Relaxed structures from a DFT study of Hg on Si's site in SiC (P63mc)

They can include metastable forms and reference structures, such as a clean host or a free molecule. Learned potentials proposed many of the starting structures, and made any amorphous part.

A periodic cell (C80HgSi79, charge -1, net moment 1 μB), relaxed in HSE06:
160
Lattice="-6.1558 10.6622 0 7.6948 -2.6655 -10.0772 -12.3116 -5.3311 0" pbc="T T T"
Si -4.617 -2.67 -10.073
Si 4.617 -2.673 -10.071
Si -6.15 -0.001 -10.074
Si -3.072 -0.008 -10.075
Si 3.074 -0.001 -10.073
Si 6.153 -0.006 -10.072
Si -10.762 2.667 -10.075
Si 1.528 2.671 -10.069
Si 4.611 2.668 -10.071
C -1.566 2.409 -8.296
C -3.317 5.461 -8.296
C 0.215 5.48 -8.294
C -6.16 -5.333 -8.184
C -3.077 -5.318 -8.188
C -7.698 -2.666 -8.183
C -4.627 -2.683 -8.185
C -1.537 -2.67 -8.188
C 1.53 -2.654 -8.191
C 4.621 -2.664 -8.184
C -9.192 0.008 -8.188
C -6.145 -0.004 -8.187
C -3.101 -0.047 -8.187
C 0.011 -0.029 -8.193
C 3.076 0.001 -8.185
C -10.742 2.712 -8.187
C -7.688 2.668 -8.191
C -4.616 2.657 -8.19
C 1.528 2.672 -8.184
C -6.185 5.33 -8.193
Si -4.608 -6.201 -7.558
Si -6.164 -3.561 -7.557
Si -3.077 -3.551 -7.558
Si -0.001 -3.556 -7.558
Si -7.681 -0.886 -7.559
Si -4.621 -0.911 -7.558
Si -1.541 -0.895 -7.562
Si 1.538 -0.89 -7.558
Si 4.615 -0.89 -7.557
Si -3.081 1.733 -7.567
Si -9.227 1.785 -7.561
Si -6.151 1.774 -7.561
Si -0.015 1.751 -7.571
Si 3.066 1.783 -7.559
Si -7.708 4.443 -7.559
Si 1.562 4.471 -7.571
Si 0.039 7.131 -7.568
Si -4.652 4.429 -7.55
Hg -1.49 4.417 -7.538
Si -3.082 7.133 -7.547
C -7.698 -6.221 -5.662
C -9.241 -3.553 -5.664
C -6.16 -3.556 -5.662
C -3.077 -3.554 -5.664
C -10.78 -0.879 -5.665
C -7.695 -0.888 -5.663
C -4.618 -0.894 -5.662
C -1.539 -0.89 -5.665
C 1.536 -0.888 -5.663
C -12.308 1.778 -5.666
C -9.231 1.78 -5.665
C -6.153 1.776 -5.668
C -3.077 1.772 -5.663
C -0.013 1.783 -5.667
C -10.772 4.447 -5.662
C -7.696 4.443 -5.664
C -4.618 4.444 -5.657
C -6.155 7.107 -5.663
C -3.079 7.104 -5.657
C -1.553 4.451 -5.386
Si -6.158 -5.334 -5.041
Si -7.701 -2.666 -5.046
Si -4.618 -2.668 -5.041
Si -1.537 -2.665 -5.041
Si -12.319 0.007 -4.996
Si -9.24 0.001 -5.043
Si -6.155 0.001 -5.045
Si -3.077 0.001 -5.04
Si -0.004 0.01 -5.045
Si 3.075 0.001 -5.042
Si -10.775 2.663 -5.045
Si -7.69 2.663 -5.046
Si -4.61 2.664 -5.041
Si -1.55 2.668 -4.995
Si 1.525 2.674 -5.05
Si -9.234 5.331 -5.04
Si -6.155 5.33 -5.036
Si -3.083 5.332 -4.984
Si -4.614 7.995 -5.04
Si -1.535 7.99 -5.042
C -9.234 -5.331 -3.152
C -10.777 -2.662 -3.154
C -7.7 -2.668 -3.159
C -4.618 -2.669 -3.154
C -9.231 0.002 -3.151
C -6.153 0.002 -3.159
C 0 0.006 -3.159
C -10.773 2.662 -3.158
C -7.687 2.662 -3.162
C -12.314 5.327 -3.154
C -9.233 5.328 -3.155
C -7.69 7.998 -3.154
C -4.613 7.996 -3.156
C -12.292 0.012 -3.106
C -3.077 -0.004 -3.149
C -1.542 2.641 -3.105
C -13.849 2.662 -3.149
C -4.615 2.665 -3.148
C -6.159 5.333 -3.147
C -3.105 5.345 -3.099
Si -10.774 -4.438 -2.524
Si -7.695 -4.444 -2.523
Si -12.315 -1.777 -2.509
Si -9.238 -1.776 -2.525
Si -6.163 -1.775 -2.539
Si -3.076 -1.778 -2.522
Si -13.852 0.887 -2.505
Si -10.765 0.891 -2.502
Si -7.692 0.887 -2.525
Si -4.614 0.888 -2.519
Si -1.539 0.877 -2.5
Si -12.309 3.549 -2.521
Si -9.232 3.54 -2.538
Si -15.387 3.553 -2.521
Si -6.155 3.555 -2.519
Si -3.079 3.555 -2.504
Si -10.774 6.213 -2.525
Si -7.696 6.22 -2.516
Si -4.629 6.227 -2.495
Si -6.142 8.895 -2.536
C -6.173 -1.77 -0.656
C -9.232 3.522 -0.669
C -6.127 8.903 -0.666
C -10.767 -4.436 -0.629
C -12.314 -1.782 -0.615
C -9.236 -1.776 -0.629
C -13.851 0.888 -0.611
C -10.768 0.883 -0.613
C -7.691 0.884 -0.631
C -4.615 0.887 -0.623
C -1.538 0.878 -0.609
C -12.306 3.55 -0.625
C -15.38 3.555 -0.627
C -6.157 3.555 -0.623
C -3.081 3.553 -0.611
C -13.847 6.219 -0.628
C -10.773 6.211 -0.635
C -7.698 6.221 -0.627
C -4.626 6.227 -0.606
C -9.229 8.884 -0.632
Si -10.772 -2.663 0.001
Si -7.698 -2.666 -0.007
Si -9.23 -0.001 0.001
Si -6.155 -0.002 -0.005
Si -16.924 2.675 0.001
Si -7.697 2.66 -0.007
Si -15.386 5.332 -0.004
Si -12.307 5.329 -0.001
Si -9.235 5.294 -0.022
Si -10.781 7.997 -0.047
Si -7.661 8.015 -0.019

A periodic cell (C80HgSi79, charge -2), relaxed in HSE06:
160
Lattice="-6.1558 10.6622 0 7.6948 -2.6655 -10.0772 -12.3116 -5.3311 0" pbc="T T T"
Si -4.611 2.669 -10.043
Si -1.544 2.671 -10.04
Si -3.076 5.323 -10.041
C -6.157 -5.33 -8.192
C -3.074 -5.332 -8.194
C -7.694 -2.667 -8.19
C -4.615 -2.661 -8.193
C -1.538 -2.664 -8.193
C 1.54 -2.663 -8.188
C 4.615 -2.667 -8.197
C -9.235 0 -8.189
C -6.165 0.001 -8.199
C -3.073 0.008 -8.202
C 0.002 0.001 -8.187
C 3.072 0.002 -8.199
C -10.775 2.666 -8.191
C -7.699 2.658 -8.199
C 1.543 2.664 -8.185
C -6.147 5.332 -8.203
C 0 5.331 -8.189
C -4.642 2.651 -8.149
C -1.512 2.655 -8.144
C -3.075 5.359 -8.146
Si -4.616 -6.218 -7.553
Si -6.153 -3.552 -7.552
Si -3.076 -3.553 -7.554
Si 0.001 -3.557 -7.561
Si -7.694 -0.89 -7.558
Si -4.616 -0.871 -7.575
Si -1.541 -0.885 -7.561
Si 1.535 -0.889 -7.559
Si 4.607 -0.893 -7.573
Si -9.236 1.779 -7.558
Si -3.076 1.782 -7.552
Si 3.08 1.776 -7.557
Si -7.681 4.436 -7.575
Si -4.613 4.441 -7.552
Si 1.537 4.442 -7.558
Si -0.003 7.109 -7.559
Si -6.166 1.772 -7.543
Si 0.009 1.773 -7.537
Si -1.539 4.444 -7.549
Si -3.079 7.117 -7.54
C -7.721 -6.232 -5.705
C -9.232 -3.556 -5.663
C -6.155 -3.553 -5.667
C -3.077 -3.553 -5.67
C -10.771 -0.889 -5.661
C -7.695 -0.89 -5.664
C -4.616 -0.859 -5.707
C -1.542 -0.886 -5.665
C 1.53 -0.89 -5.665
C -12.314 1.78 -5.663
C -9.235 1.778 -5.664
C -6.163 1.773 -5.655
C -3.072 1.784 -5.657
C -10.772 4.444 -5.667
C -7.67 4.429 -5.707
C -4.611 4.442 -5.659
C -1.532 4.447 -5.653
C -6.157 7.106 -5.666
C -3.083 7.112 -5.65
C 0.01 1.774 -5.646
Si -6.183 -5.345 -5.043
Si -10.766 -2.667 -5.032
Si -7.686 -2.67 -5.033
Si -1.546 -2.669 -5.036
Si -4.614 -2.633 -5.045
Si -12.308 0.006 -5.035
Si -9.23 0.002 -5.037
Si -6.153 0.001 -5.035
Si -3.082 0.007 -5.038
Si -0.005 -0.004 -5.032
Si 3.073 -0.006 -5.04
Si -10.773 2.676 -5.034
Si -7.692 2.669 -5.035
Si -4.619 2.664 -5.04
Si -1.533 2.669 -5.035
Si -9.205 5.318 -5.044
Si -6.153 5.326 -5.039
Si -3.076 5.331 -5.036
Si -4.623 7.996 -5.035
Si -1.545 8 -5.035
C -9.285 -5.331 -3.152
C -4.612 -2.403 -3.25
C -12.546 5.197 -3.249
C -9.004 5.206 -3.249
C -6.108 5.333 -3.15
C -7.696 7.997 -3.151
C -10.771 -2.663 -3.145
C -7.693 -2.668 -3.149
C -12.302 0.004 -3.148
C -9.233 0 -3.149
C -6.174 0.025 -3.148
C -3.056 0.042 -3.149
C -0.016 0 -3.146
C -13.874 2.624 -3.148
C -7.68 2.639 -3.148
C -10.772 2.671 -3.149
C -4.613 2.665 -3.15
C -1.527 2.681 -3.146
C -3.068 5.319 -3.147
C -4.624 7.994 -3.148
Si -7.716 -4.467 -2.536
Si -10.793 -4.446 -2.521
Si -12.303 -1.768 -2.519
Si -9.224 -1.78 -2.522
Si -6.139 -1.756 -2.535
Si -3.088 -1.749 -2.536
Si -13.853 0.874 -2.521
Si -10.767 0.901 -2.522
Si -7.689 0.892 -2.523
Si -4.619 0.888 -2.527
Si -1.539 0.907 -2.52
Si -15.396 3.552 -2.528
Si -12.342 3.55 -2.534
Si -9.206 3.56 -2.535
Si -6.155 3.555 -2.527
Si -3.077 3.551 -2.521
Hg -10.776 6.218 -2.519
Si -7.675 6.199 -2.535
Si -4.599 6.215 -2.522
Si -6.168 8.881 -2.521
C -10.777 -4.442 -0.625
C -12.309 -1.774 -0.625
C -9.231 -1.776 -0.626
C -6.147 -1.775 -0.628
C -13.85 0.885 -0.625
C -10.77 0.892 -0.626
C -7.693 0.89 -0.623
C -4.618 0.89 -0.627
C -1.539 0.893 -0.623
C -15.394 3.552 -0.632
C -12.317 3.557 -0.628
C -9.228 3.562 -0.628
C -6.156 3.556 -0.628
C -3.078 3.553 -0.625
C -13.852 6.214 -0.629
C -7.693 6.216 -0.625
C -4.613 6.219 -0.623
C -9.237 8.886 -0.628
C -6.158 8.885 -0.624
C -10.772 6.219 -0.343
Si -13.849 -2.664 0
Si -10.769 -2.665 -0.003
Si -7.681 -2.67 -0.017
Si -12.308 0.004 -0.002
Si -9.231 0.002 -0.004
Si -6.154 -0.006 -0.004
Si -3.081 -0.008 -0.008
Si -0.002 0 -0.002
Si -13.85 2.671 -0.01
Si -10.769 2.681 -0.017
Si -7.7 2.671 -0.004
Si -4.622 2.666 -0.008
Si -15.386 5.33 -0.01
Si -6.161 5.333 -0.003
Si -3.076 5.331 0
Si -7.705 7.992 -0.011
Si -4.618 7.997 -0.004
